Relaxed crystal structures

Al8Ge (I4/mmm), relaxed in r2SCAN:
{"group": "I4/mmm", "cell": {"a": 8.491, "c": 4.024}, "sites": [["Al", "8h", 0.3313, 0.3313, 0], ["Al", "8i", 0.335, 0, 0], ["Ge", "2a", 0, 0, 0]]}

Al8Sn (I4/mmm), relaxed in r2SCAN:
{"group": "I4/mmm", "cell": {"a": 8.724, "c": 4.053}, "sites": [["Al", "8h", 0.3255, 0.3255, 0], ["Al", "8i", 0.3403, 0, 0], ["Sn", "2a", 0, 0, 0]]}

Ga8Sn (I4/mmm), relaxed in r2SCAN:
{"group": "I4/mmm", "cell": {"a": 9.282, "c": 3.986}, "sites": [["Ga", "8h", 0.3244, 0.3244, 0], ["Ga", "8i", 0.3394, 0, 0], ["Sn", "2a", 0, 0, 0]]}

Ga8Sn (I4/mmm), relaxed in PBEsol:
{"group": "I4/mmm", "cell": {"a": 9.269, "c": 3.95}, "sites": [["Ga", "8h", 0.3253, 0.3253, 0], ["Ga", "8i", 0.3384, 0, 0], ["Sn", "2a", 0, 0, 0]]}

Ga8Ge (I4/mmm), relaxed in r2SCAN:
{"group": "I4/mmm", "cell": {"a": 8.366, "c": 4.636}, "sites": [["Ga", "8h", 0.3335, 0.3335, 0], ["Ga", "8i", 0.3339, 0, 0], ["Ge", "2a", 0, 0, 0]]}

GaAl8 (I4/mmm), relaxed in r2SCAN:
{"group": "I4/mmm", "cell": {"a": 8.53, "c": 3.961}, "sites": [["Al", "8h", 0.3322, 0.3322, 0], ["Al", "8i", 0.3346, 0, 0], ["Ga", "2a", 0, 0, 0]]}
